Relaxed crystal structures

Bi2Ge3O9 (P63/m), relaxed in r2SCANh:
{"group": "P6_3/m", "cell": {"a": 6.998, "c": 9.869}, "sites": [["Bi", "4f", "1/3", "2/3", 0.0256], ["Ge", "6h", 0.2912, 0.0748, 0.25], ["O", "6h", 0.0662, 0.8014, 0.25], ["O", "12i", 0.0807, 0.6523, 0.6031]]}

Bi4Ge5BO17F (P1), relaxed in r2SCANh:
{"group": "P1", "cell": {"a": 6.781, "b": 7.001, "c": 9.678, "alpha": 89.05, "beta": 90.08, "gamma": 119.45}, "sites": [["Bi", "1a", 0.3333, 0.6667, 0.0256], ["Bi", "1a", 0.3263, 0.6936, 0.4525], ["Bi", "1a", 0.6365, 0.3299, 0.5042], ["Bi", "1a", 0.6993, 0.3786, 0.9576], ["B", "1a", 0.2755, 0.0793, 0.2551], ["Ge", "1a", 0.9395, 0.2229, 0.2431], ["Ge", "1a", 0.8065, 0.7407, 0.2357], ["Ge", "1a", 0.6929, 0.943, 0.7414], ["Ge", "1a", 0.0686, 0.8019, 0.7402], ["Ge", "1a", 0.2097, 0.3098, 0.74], ["O", "1a", 0.0987, 0.8504, 0.2317], ["O", "1a", 0.2055, 0.2424, 0.2454], ["O", "1a", 0.729, 0.9485, 0.235], ["O", "1a", 0.9188, 0.2165, 0.7513], ["O", "1a", 0.7879, 0.7525, 0.7504], ["O", "1a", 0.2577, 0.0829, 0.7401], ["O", "1a", 0.0749, 0.6727, 0.5928], ["O", "1a", 0.0621, 0.6556, 0.8906], ["O", "1a", 0.3412, 0.449, 0.5902], ["O", "1a", 0.3461, 0.4406, 0.89], ["O", "1a", 0.5715, 0.9405, 0.5847], ["O", "1a", 0.5382, 0.9291, 0.8863], ["O", "1a", 0.9221, 0.3611, 0.3844], ["O", "1a", 0.9393, 0.3647, 0.0928], ["O", "1a", 0.6591, 0.5936, 0.38], ["O", "1a", 0.6784, 0.6113, 0.0824], ["O", "1a", 0.3987, 0.0838, 0.3752], ["F", "1a", 0.4342, 0.1263, 0.1292]]}

Bi4Ge5O14(CO4) (Pm), relaxed in r2SCANh:
{"group": "Pm", "cell": {"a": 6.741, "b": 9.636, "c": 6.952, "beta": 118.19}, "sites": [["Bi", "2c", 0, 0.2351, 0], ["Bi", "2c", 0.3324, 0.2845, 0.6587], ["Ge", "1a", 0.4343, 0, 0.3909], ["Ge", "1a", 0.5895, 0, 0.0295], ["Ge", "1a", 0.953, 0, 0.5385], ["Ge", "1b", 0.4125, 0.5, 0.1186], ["Ge", "1b", 0.7539, 0.5, 0.5962], ["C", "1b", 0.8997, 0.5, 0.2567], ["O", "1a", 0.3868, 0, 0.1183], ["O", "1a", 0.7172, 0, 0.5826], ["O", "1a", 0.8629, 0, 0.2569], ["O", "1b", 0.472, 0.5, 0.3899], ["O", "1b", 0.6687, 0.5, 0.1044], ["O", "1b", 0.9392, 0.5, 0.4834], ["O", "2c", 0.0006, 0.3815, 0.2405], ["O", "2c", 0.0905, 0.1493, 0.6745], ["O", "2c", 0.2657, 0.3539, 0.9794], ["O", "2c", 0.3035, 0.1519, 0.4], ["O", "2c", 0.5888, 0.1508, 0.8943], ["O", "2c", 0.7587, 0.3513, 0.735]]}

Bi3Ge5BTeO18 (P1), relaxed in r2SCANh:
{"group": "P1", "cell": {"a": 6.8, "b": 6.981, "c": 9.59, "alpha": 89.55, "beta": 89.89, "gamma": 119.46}, "sites": [["Bi", "1a", 0.3333, 0.6667, 0.029], ["Bi", "1a", 0.3371, 0.6731, 0.4604], ["Te", "1a", 0.6521, 0.3059, 0.4894], ["Bi", "1a", 0.6492, 0.3155, 0.9753], ["B", "1a", 0.2936, 0.0673, 0.2404], ["Ge", "1a", 0.9437, 0.195, 0.2448], ["Ge", "1a", 0.8228, 0.7166, 0.24], ["Ge", "1a", 0.7116, 0.936, 0.7416], ["Ge", "1a", 0.0758, 0.7849, 0.7434], ["Ge", "1a", 0.2254, 0.2964, 0.7428], ["O", "1a", 0.1119, 0.8302, 0.2552], ["O", "1a", 0.2123, 0.2254, 0.2497], ["O", "1a", 0.7392, 0.9183, 0.2577], ["O", "1a", 0.9367, 0.2079, 0.7424], ["O", "1a", 0.7989, 0.741, 0.7412], ["O", "1a", 0.2699, 0.0673, 0.7423], ["O", "1a", 0.0849, 0.6563, 0.5923], ["O", "1a", 0.0804, 0.6504, 0.8936], ["O", "1a", 0.36, 0.434, 0.5907], ["O", "1a", 0.3532, 0.4274, 0.8957], ["O", "1a", 0.5791, 0.9321, 0.5858], ["O", "1a", 0.5657, 0.922, 0.8919], ["O", "1a", 0.9134, 0.3219, 0.3976], ["O", "1a", 0.931, 0.3431, 0.1047], ["O", "1a", 0.6807, 0.5537, 0.387], ["O", "1a", 0.683, 0.5909, 0.091], ["O", "1a", 0.4342, 0.0913, 0.3752], ["O", "1a", 0.4209, 0.0831, 0.1193]]}

Bi3HfGe5BO18 (P1), relaxed in r2SCANh:
{"group": "P1", "cell": {"a": 6.62, "b": 6.663, "c": 9.672, "alpha": 90.15, "beta": 87.54, "gamma": 116.26}, "sites": [["Bi", "1a", 0.3333, 0.6667, 0.029], ["Bi", "1a", 0.3779, 0.6529, 0.4452], ["Hf", "1a", 0.6062, 0.2483, 0.4885], ["Bi", "1a", 0.6617, 0.3068, 0.9708], ["B", "1a", 0.2904, 0.038, 0.2298], ["Ge", "1a", 0.9461, 0.1949, 0.2517], ["Ge", "1a", 0.8182, 0.6926, 0.2288], ["Ge", "1a", 0.7267, 0.9136, 0.7213], ["Ge", "1a", 0.1136, 0.7771, 0.7446], ["Ge", "1a", 0.2333, 0.3082, 0.7254], ["O", "1a", 0.1083, 0.7997, 0.234], ["O", "1a", 0.2148, 0.212, 0.2362], ["O", "1a", 0.7434, 0.9153, 0.254], ["O", "1a", 0.9382, 0.1895, 0.7329], ["O", "1a", 0.8381, 0.7222, 0.696], ["O", "1a", 0.289, 0.0595, 0.7028], ["O", "1a", 0.1904, 0.6005, 0.647], ["O", "1a", 0.0744, 0.6876, 0.9141], ["O", "1a", 0.4184, 0.4089, 0.5763], ["O", "1a", 0.3489, 0.4089, 0.8814], ["O", "1a", 0.6089, 0.9374, 0.565], ["O", "1a", 0.5591, 0.8907, 0.8663], ["O", "1a", 0.9192, 0.3152, 0.4082], ["O", "1a", 0.9251, 0.35, 0.1143], ["O", "1a", 0.6709, 0.5349, 0.375], ["O", "1a", 0.6648, 0.579, 0.0846], ["O", "1a", 0.4139, 0.0525, 0.3591], ["O", "1a", 0.4278, 0.0542, 0.1058]]}

Bi3ThGe5BO18 (P1), relaxed in r2SCANh:
{"group": "P1", "cell": {"a": 6.735, "b": 6.938, "c": 9.705, "alpha": 89.9, "beta": 90.44, "gamma": 119.48}, "sites": [["Bi", "1a", 0.3333, 0.6667, 0.029], ["Bi", "1a", 0.3222, 0.6563, 0.4427], ["Th", "1a", 0.6499, 0.3022, 0.5181], ["Bi", "1a", 0.6426, 0.3001, 0.9797], ["B", "1a", 0.2946, 0.0448, 0.2375], ["Ge", "1a", 0.9558, 0.1971, 0.2371], ["Ge", "1a", 0.8101, 0.7092, 0.2382], ["Ge", "1a", 0.6987, 0.9135, 0.7368], ["Ge", "1a", 0.0807, 0.7788, 0.7321], ["Ge", "1a", 0.2145, 0.2931, 0.7322], ["O", "1a", 0.1016, 0.8062, 0.2448], ["O", "1a", 0.2185, 0.2099, 0.2307], ["O", "1a", 0.7384, 0.9221, 0.2393], ["O", "1a", 0.92, 0.1937, 0.7168], ["O", "1a", 0.796, 0.7254, 0.7206], ["O", "1a", 0.2692, 0.0653, 0.7174], ["O", "1a", 0.0669, 0.6224, 0.5885], ["O", "1a", 0.0887, 0.6623, 0.8857], ["O", "1a", 0.3644, 0.4278, 0.585], ["O", "1a", 0.338, 0.4178, 0.8849], ["O", "1a", 0.543, 0.9136, 0.5934], ["O", "1a", 0.5841, 0.9136, 0.8933], ["O", "1a", 0.9472, 0.3294, 0.3884], ["O", "1a", 0.9366, 0.3434, 0.0969], ["O", "1a", 0.6758, 0.5701, 0.3869], ["O", "1a", 0.663, 0.5704, 0.0915], ["O", "1a", 0.4274, 0.0755, 0.3646], ["O", "1a", 0.4181, 0.0511, 0.112]]}

NaBi3Ge5O14(SO4) (P1), relaxed in r2SCANh:
{"group": "P1", "cell": {"a": 6.843, "b": 7.051, "c": 10.039, "alpha": 90.65, "beta": 89.59, "gamma": 119.77}, "sites": [["Bi", "1a", 0.3333, 0.6667, 0.029], ["Bi", "1a", 0.3173, 0.6436, 0.4921], ["Na", "1a", 0.665, 0.3505, 0.5281], ["Bi", "1a", 0.6989, 0.3781, 0.9691], ["S", "1a", 0.2662, 0.0677, 0.2413], ["Ge", "1a", 0.9092, 0.226, 0.2556], ["Ge", "1a", 0.7525, 0.7235, 0.2538], ["Ge", "1a", 0.6885, 0.9321, 0.7583], ["Ge", "1a", 0.0567, 0.7824, 0.7605], ["Ge", "1a", 0.2049, 0.2871, 0.7586], ["O", "1a", 0.0618, 0.8379, 0.241], ["O", "1a", 0.1825, 0.2264, 0.2233], ["O", "1a", 0.714, 0.9507, 0.2322], ["O", "1a", 0.9182, 0.202, 0.774], ["O", "1a", 0.781, 0.741, 0.7709], ["O", "1a", 0.2484, 0.0613, 0.7675], ["O", "1a", 0.0623, 0.6342, 0.6269], ["O", "1a", 0.0503, 0.6498, 0.9116], ["O", "1a", 0.3383, 0.4143, 0.6136], ["O", "1a", 0.3441, 0.4349, 0.9007], ["O", "1a", 0.5545, 0.9183, 0.6131], ["O", "1a", 0.5423, 0.9233, 0.9031], ["O", "1a", 0.9485, 0.3501, 0.4035], ["O", "1a", 0.9176, 0.3672, 0.1138], ["O", "1a", 0.6383, 0.5997, 0.3973], ["O", "1a", 0.6529, 0.5914, 0.1014], ["O", "1a", 0.3834, 0.1012, 0.364], ["O", "1a", 0.3954, 0.0803, 0.1227]]}

Bi4Ge5HO14(BO3) (P1), relaxed in r2SCANh:
{"group": "P1", "cell": {"a": 6.919, "b": 6.994, "c": 9.811, "alpha": 89.16, "beta": 91.95, "gamma": 119.66}, "sites": [["Bi", "1a", 0.3333, 0.6667, 0.0256], ["Bi", "1a", 0.3109, 0.6808, 0.4696], ["Bi", "1a", 0.6391, 0.3428, 0.5238], ["Bi", "1a", 0.6537, 0.3283, 0.9774], ["B", "1a", 0.2068, 0.0589, 0.3208], ["Ge", "1a", 0.9083, 0.2169, 0.2543], ["Ge", "1a", 0.7699, 0.7245, 0.2551], ["Ge", "1a", 0.6964, 0.9377, 0.7504], ["Ge", "1a", 0.0636, 0.7933, 0.7468], ["Ge", "1a", 0.2044, 0.3007, 0.7484], ["O", "1a", 0.0609, 0.8453, 0.2753], ["O", "1a", 0.1666, 0.2294, 0.2924], ["O", "1a", 0.7028, 0.9394, 0.2452], ["O", "1a", 0.9203, 0.2105, 0.7465], ["O", "1a", 0.7893, 0.7475, 0.7495], ["O", "1a", 0.2541, 0.0763, 0.7473], ["O", "1a", 0.0581, 0.6639, 0.5969], ["O", "1a", 0.0874, 0.6659, 0.8923], ["O", "1a", 0.3325, 0.4433, 0.6037], ["O", "1a", 0.3397, 0.4285, 0.9004], ["O", "1a", 0.548, 0.9299, 0.6034], ["O", "1a", 0.5701, 0.93, 0.9014], ["O", "1a", 0.8839, 0.3601, 0.388], ["O", "1a", 0.9349, 0.3525, 0.101], ["O", "1a", 0.6329, 0.593, 0.4009], ["O", "1a", 0.6604, 0.588, 0.1034], ["O", "1a", 0.3855, 0.0848, 0.3952], ["H", "1a", 0.4591, 0.128, 0.0995]]}

LaBi3Ge5HBO17 (P1), relaxed in r2SCANh:
{"group": "P1", "cell": {"a": 6.709, "b": 6.958, "c": 9.734, "alpha": 89.23, "beta": 89.93, "gamma": 119.14}, "sites": [["Bi", "1a", 0.3333, 0.6667, 0.0256], ["Bi", "1a", 0.3317, 0.7091, 0.4431], ["Bi", "1a", 0.645, 0.3416, 0.492], ["La", "1a", 0.6848, 0.3647, 0.9339], ["B", "1a", 0.2931, 0.0854, 0.241], ["Ge", "1a", 0.9557, 0.2353, 0.2353], ["Ge", "1a", 0.8105, 0.7485, 0.2264], ["Ge", "1a", 0.6941, 0.946, 0.7418], ["Ge", "1a", 0.0826, 0.8135, 0.7321], ["Ge", "1a", 0.2119, 0.323, 0.7348], ["O", "1a", 0.106, 0.8535, 0.2201], ["O", "1a", 0.2221, 0.2516, 0.2373], ["O", "1a", 0.7381, 0.9622, 0.2319], ["O", "1a", 0.9176, 0.2256, 0.7488], ["O", "1a", 0.7971, 0.7599, 0.756], ["O", "1a", 0.2681, 0.0972, 0.744], ["O", "1a", 0.0735, 0.6977, 0.5765], ["O", "1a", 0.0846, 0.6538, 0.8699], ["O", "1a", 0.3404, 0.4588, 0.5858], ["O", "1a", 0.3597, 0.4492, 0.8835], ["O", "1a", 0.5663, 0.9415, 0.5888], ["O", "1a", 0.5531, 0.9517, 0.89], ["O", "1a", 0.9359, 0.3743, 0.3769], ["O", "1a", 0.9527, 0.3723, 0.0852], ["O", "1a", 0.6656, 0.6053, 0.3733], ["O", "1a", 0.6714, 0.6139, 0.079], ["O", "1a", 0.4075, 0.0856, 0.3679], ["H", "1a", 0.4304, 0.1242, 0.1382]]}

Bi4Ge5BO17F (P1), relaxed in PBEsol:
{"group": "P1", "cell": {"a": 6.733, "b": 6.971, "c": 9.77, "alpha": 89.3, "beta": 89.92, "gamma": 119.31}, "sites": [["Bi", "1a", 0.3333, 0.6667, 0.0256], ["Bi", "1a", 0.3248, 0.6957, 0.448], ["Bi", "1a", 0.634, 0.3303, 0.5043], ["Bi", "1a", 0.6957, 0.3746, 0.9537], ["B", "1a", 0.2751, 0.0747, 0.2534], ["Ge", "1a", 0.9387, 0.2236, 0.2403], ["Ge", "1a", 0.8021, 0.7373, 0.2346], ["Ge", "1a", 0.6888, 0.945, 0.7406], ["Ge", "1a", 0.0664, 0.8002, 0.7374], ["Ge", "1a", 0.2101, 0.3127, 0.7378], ["O", "1a", 0.0982, 0.8435, 0.229], ["O", "1a", 0.2073, 0.241, 0.2439], ["O", "1a", 0.7213, 0.9472, 0.2334], ["O", "1a", 0.9157, 0.2236, 0.7509], ["O", "1a", 0.7809, 0.7489, 0.7509], ["O", "1a", 0.2614, 0.0839, 0.7352], ["O", "1a", 0.0638, 0.6647, 0.5897], ["O", "1a", 0.0592, 0.6525, 0.8877], ["O", "1a", 0.3458, 0.4503, 0.5879], ["O", "1a", 0.3516, 0.4395, 0.8885], ["O", "1a", 0.5693, 0.9468, 0.5836], ["O", "1a", 0.536, 0.9376, 0.8866], ["O", "1a", 0.9262, 0.3701, 0.3801], ["O", "1a", 0.9448, 0.3666, 0.0886], ["O", "1a", 0.6501, 0.5954, 0.3799], ["O", "1a", 0.6697, 0.6084, 0.0814], ["O", "1a", 0.3953, 0.0767, 0.3746], ["F", "1a", 0.4363, 0.1205, 0.1298]]}

Bi3Ge5BTeO18 (P1), relaxed in r2SCANh:
{"group": "P1", "cell": {"a": 6.943, "b": 6.901, "c": 9.864, "alpha": 90.74, "beta": 92.15, "gamma": 119.4}, "sites": [["Bi", "1a", 0.3333, 0.6667, 0.0256], ["Bi", "1a", 0.2965, 0.6255, 0.4717], ["Bi", "1a", 0.621, 0.292, 0.5309], ["Te", "1a", 0.6334, 0.2656, 0.9996], ["B", "1a", 0.1896, 0.0076, 0.3215], ["Ge", "1a", 0.8801, 0.1531, 0.2545], ["Ge", "1a", 0.7576, 0.6594, 0.265], ["Ge", "1a", 0.6949, 0.8997, 0.7465], ["Ge", "1a", 0.0541, 0.7497, 0.7492], ["Ge", "1a", 0.2041, 0.2651, 0.7508], ["O", "1a", 0.0455, 0.786, 0.2792], ["O", "1a", 0.1411, 0.1746, 0.2914], ["O", "1a", 0.6854, 0.8702, 0.2389], ["O", "1a", 0.9197, 0.172, 0.7449], ["O", "1a", 0.7805, 0.702, 0.7396], ["O", "1a", 0.2478, 0.0333, 0.7486], ["O", "1a", 0.0536, 0.6077, 0.6037], ["O", "1a", 0.0714, 0.6333, 0.8991], ["O", "1a", 0.3222, 0.3884, 0.6007], ["O", "1a", 0.3463, 0.4138, 0.8962], ["O", "1a", 0.5409, 0.8873, 0.6014], ["O", "1a", 0.5756, 0.9016, 0.8977], ["O", "1a", 0.8535, 0.3078, 0.3821], ["O", "1a", 0.8903, 0.2785, 0.0983], ["O", "1a", 0.6194, 0.5459, 0.4088], ["O", "1a", 0.6499, 0.5047, 0.1141], ["O", "1a", 0.3641, 0.0375, 0.401], ["O", "1a", 0.4185, 0.044, 0.0928]]}

Bi3Ge5BPoO18 (P1), relaxed in r2SCANh:
{"group": "P1", "cell": {"a": 6.767, "b": 6.955, "c": 9.627, "alpha": 89.92, "beta": 89.76, "gamma": 119.31}, "sites": [["Bi", "1a", 0.3333, 0.6667, 0.029], ["Bi", "1a", 0.3354, 0.6683, 0.4535], ["Po", "1a", 0.6473, 0.3051, 0.5006], ["Bi", "1a", 0.6501, 0.3106, 0.9769], ["B", "1a", 0.2945, 0.0601, 0.2402], ["Ge", "1a", 0.9481, 0.1971, 0.2425], ["Ge", "1a", 0.8187, 0.7145, 0.2393], ["Ge", "1a", 0.7094, 0.9298, 0.7389], ["Ge", "1a", 0.0782, 0.7813, 0.741], ["Ge", "1a", 0.2246, 0.2943, 0.7386], ["O", "1a", 0.1089, 0.8218, 0.2483], ["O", "1a", 0.2155, 0.2213, 0.2453], ["O", "1a", 0.7393, 0.921, 0.2513], ["O", "1a", 0.9343, 0.2039, 0.7349], ["O", "1a", 0.7993, 0.7358, 0.7326], ["O", "1a", 0.2718, 0.0649, 0.734], ["O", "1a", 0.0837, 0.6407, 0.5942], ["O", "1a", 0.0806, 0.6557, 0.8943], ["O", "1a", 0.3652, 0.4269, 0.5864], ["O", "1a", 0.3511, 0.4269, 0.8904], ["O", "1a", 0.5718, 0.928, 0.5861], ["O", "1a", 0.5693, 0.9188, 0.8905], ["O", "1a", 0.9261, 0.3292, 0.3934], ["O", "1a", 0.9363, 0.3423, 0.1003], ["O", "1a", 0.6776, 0.5656, 0.3884], ["O", "1a", 0.6752, 0.5827, 0.092], ["O", "1a", 0.4233, 0.0762, 0.3745], ["O", "1a", 0.4256, 0.0752, 0.1193]]}

Bi3Ge5BPoO18 (P1), relaxed in r2SCANh:
{"group": "P1", "cell": {"a": 6.894, "b": 6.874, "c": 9.944, "alpha": 90.08, "beta": 92.61, "gamma": 119.56}, "sites": [["Bi", "1a", 0.3333, 0.6667, 0.0256], ["Bi", "1a", 0.2975, 0.6231, 0.4658], ["Bi", "1a", 0.6283, 0.2897, 0.523], ["Po", "1a", 0.6192, 0.2659, 0.981], ["B", "1a", 0.1933, 0.0056, 0.3149], ["Ge", "1a", 0.8856, 0.1584, 0.2484], ["Ge", "1a", 0.7548, 0.6604, 0.2596], ["Ge", "1a", 0.6949, 0.8934, 0.7431], ["Ge", "1a", 0.0579, 0.7437, 0.7428], ["Ge", "1a", 0.2084, 0.262, 0.7483], ["O", "1a", 0.0453, 0.7836, 0.274], ["O", "1a", 0.147, 0.1751, 0.2866], ["O", "1a", 0.6842, 0.8744, 0.2371], ["O", "1a", 0.9221, 0.1681, 0.7433], ["O", "1a", 0.7821, 0.6958, 0.742], ["O", "1a", 0.2544, 0.0294, 0.7485], ["O", "1a", 0.0514, 0.6119, 0.5936], ["O", "1a", 0.0733, 0.6099, 0.8855], ["O", "1a", 0.3233, 0.3882, 0.5995], ["O", "1a", 0.3581, 0.4018, 0.8946], ["O", "1a", 0.543, 0.8832, 0.5977], ["O", "1a", 0.5733, 0.8972, 0.8914], ["O", "1a", 0.864, 0.308, 0.3804], ["O", "1a", 0.8953, 0.2865, 0.0962], ["O", "1a", 0.6208, 0.5447, 0.4043], ["O", "1a", 0.6365, 0.5082, 0.1115], ["O", "1a", 0.3707, 0.0338, 0.393], ["O", "1a", 0.3928, 0.022, 0.0792]]}

Bi4Ge5BO17F (P1), relaxed in r2SCANh:
{"group": "P1", "cell": {"a": 6.907, "b": 6.94, "c": 9.87, "alpha": 89.62, "beta": 88.25, "gamma": 60.26}, "sites": [["Bi", "1a", 0, 0, 0], ["Bi", "1a", 0.0275, 0.9921, 0.4422], ["Bi", "1a", 0.324, 0.3383, 0.9446], ["Bi", "1a", 0.3632, 0.3287, 0.4964], ["Ge", "1a", 0.386, 0.7399, 0.722], ["Ge", "1a", 0.4575, 0.9578, 0.2108], ["Ge", "1a", 0.5939, 0.4626, 0.2154], ["Ge", "1a", 0.7544, 0.8831, 0.7186], ["Ge", "1a", 0.8973, 0.3713, 0.719], ["B", "1a", 0.8938, 0.6203, 0.1481], ["O", "1a", 0.02, 0.2398, 0.8672], ["O", "1a", 0.0386, 0.2306, 0.5726], ["O", "1a", 0.069, 0.5956, 0.0703], ["O", "1a", 0.2485, 0.744, 0.8718], ["O", "1a", 0.2512, 0.7453, 0.5763], ["O", "1a", 0.3191, 0.0849, 0.0656], ["O", "1a", 0.3465, 0.0995, 0.3612], ["O", "1a", 0.3893, 0.743, 0.225], ["O", "1a", 0.4778, 0.9327, 0.7205], ["O", "1a", 0.5684, 0.316, 0.0833], ["O", "1a", 0.6116, 0.4646, 0.7165], ["O", "1a", 0.6214, 0.328, 0.3681], ["O", "1a", 0.7478, 0.8372, 0.1919], ["O", "1a", 0.7559, 0.0179, 0.864], ["O", "1a", 0.7615, 0.0122, 0.5691], ["O", "1a", 0.8523, 0.4495, 0.1756], ["O", "1a", 0.9456, 0.599, 0.7187], ["F", "1a", 0.1237, 0.5824, 0.3749]]}

Bi4Ge5BO17F (Pm), relaxed in r2SCANh:
{"group": "Pm", "cell": {"a": 6.816, "b": 9.713, "c": 7.012, "beta": 118.25}, "sites": [["Bi", "2c", 0, 0.2303, 0], ["Bi", "2c", 0.3326, 0.2794, 0.6582], ["Ge", "1a", 0.4522, 0, 0.0291], ["Ge", "1a", 0.5914, 0, 0.5338], ["Ge", "1a", 0.9615, 0, 0.388], ["Ge", "1b", 0.6991, 0.5, 0.1028], ["Ge", "1b", 0.8735, 0.5, 0.6142], ["B", "1b", 0.293, 0.5, 0.1646], ["O", "1a", 0.4048, 0, 0.2558], ["O", "1a", 0.7396, 0, 0.1186], ["O", "1a", 0.8679, 0, 0.5788], ["O", "1b", 0.4251, 0.5, 0.061], ["O", "1b", 0.893, 0.5, 0.3761], ["O", "2c", 0.1008, 0.1507, 0.3973], ["O", "2c", 0.2251, 0.3777, 0.211], ["O", "2c", 0.3166, 0.148, 0.8929], ["O", "2c", 0.5846, 0.1483, 0.6661], ["O", "2c", 0.7211, 0.3524, 0.9746], ["O", "2c", 0.9958, 0.3485, 0.7374], ["F", "1b", 0.5947, 0.5, 0.5536]]}
